Relaxed crystal structures

SrZn2 (Imma), relaxed in r2SCAN:
{"group": "Imma", "cell": {"a": 4.753, "b": 7.712, "c": 7.637}, "sites": [["Sr", "4e", 0, 0.25, 0.5547], ["Zn", "8h", 0, 0.0702, 0.1624]]}

SrZn2 (P63/mmc), relaxed in r2SCAN:
{"group": "P6_3/mmc", "cell": {"a": 5.87, "c": 8.941}, "sites": [["Sr", "4f", "1/3", "2/3", 0.0513], ["Zn", "2a", 0, 0, 0], ["Zn", "6h", 0.847, 0.694, 0.25]]}

SrZn2 (P6/mmm), relaxed in r2SCAN:
{"group": "P6/mmm", "cell": {"a": 4.506, "c": 4.266}, "sites": [["Sr", "1a", 0, 0, 0], ["Zn", "2d", "1/3", "2/3", 0.5]]}

SrCdZn (P-6m2), relaxed in r2SCAN:
{"group": "P-6m2", "cell": {"a": 4.778, "c": 4.166}, "sites": [["Sr", "1a", 0, 0, 0], ["Zn", "1d", "1/3", "2/3", 0.5], ["Cd", "1f", "2/3", "1/3", 0.5]]}

SrZnSi (P63/mmc), relaxed in r2SCAN:
{"group": "P6_3/mmc", "cell": {"a": 4.275, "c": 9.036}, "sites": [["Sr", "2a", 0, 0, 0], ["Zn", "2c", "1/3", "2/3", 0.25], ["Si", "2d", "1/3", "2/3", 0.75]]}

Sr3Zn5Al (P-62m), relaxed in r2SCAN:
{"group": "P-62m", "cell": {"a": 7.839, "c": 4.295}, "sites": [["Sr", "3g", 0.6625, 0, 0.5], ["Zn", "3f", 0.3329, 0, 0], ["Zn", "2c", "1/3", "2/3", 0], ["Al", "1a", 0, 0, 0]]}

SrZn2 (I41/amd), relaxed in r2SCAN:
{"group": "I4_1/amd", "origin": 1, "cell": {"a": 4.488, "c": 15.082}, "sites": [["Sr", "4a", 0, 0, 0], ["Zn", "8e", 0, 0, 0.4151]]}

Sr2CdZn3 (Imm2), relaxed in r2SCAN:
{"group": "Imm2", "cell": {"a": 4.351, "b": 4.546, "c": 16.152}, "sites": [["Sr", "2a", 0, 0, 0], ["Sr", "2b", 0, 0.5, 0.2592], ["Zn", "2a", 0, 0, 0.4175], ["Cd", "2a", 0, 0, 0.5884], ["Zn", "2b", 0, 0.5, 0.6785], ["Zn", "2b", 0, 0.5, 0.8377]]}

SrZnBi2 (I4/mmm), relaxed in r2SCAN:
{"group": "I4/mmm", "cell": {"a": 4.56, "c": 23.091}, "sites": [["Sr", "4e", 0, 0, 0.1178], ["Zn", "4d", 0, 0.5, 0.25], ["Bi", "4c", 0, 0.5, 0], ["Bi", "4e", 0, 0, 0.3247]]}

SrZn2 (P42/mmc), relaxed in r2SCAN:
{"group": "P4_2/mmc", "cell": {"a": 4.386, "c": 15.718}, "sites": [["Sr", "2d", 0, 0.5, 0.5], ["Sr", "2f", 0.5, 0.5, 0.25], ["Zn", "4i", 0, 0.5, 0.084], ["Zn", "4g", 0, 0, 0.1671]]}

SrZnIn (P63/mmc), relaxed in r2SCAN:
{"group": "P6_3/mmc", "cell": {"a": 4.806, "c": 8.257}, "sites": [["Sr", "2a", 0, 0, 0], ["Zn", "2c", "1/3", "2/3", 0.25], ["In", "2d", "1/3", "2/3", 0.75]]}

SrZnIn (P-6m2), relaxed in r2SCAN:
{"group": "P-6m2", "cell": {"a": 4.819, "c": 4.1}, "sites": [["Sr", "1b", 0, 0, 0.5], ["Zn", "1c", "1/3", "2/3", 0], ["In", "1e", "2/3", "1/3", 0]]}
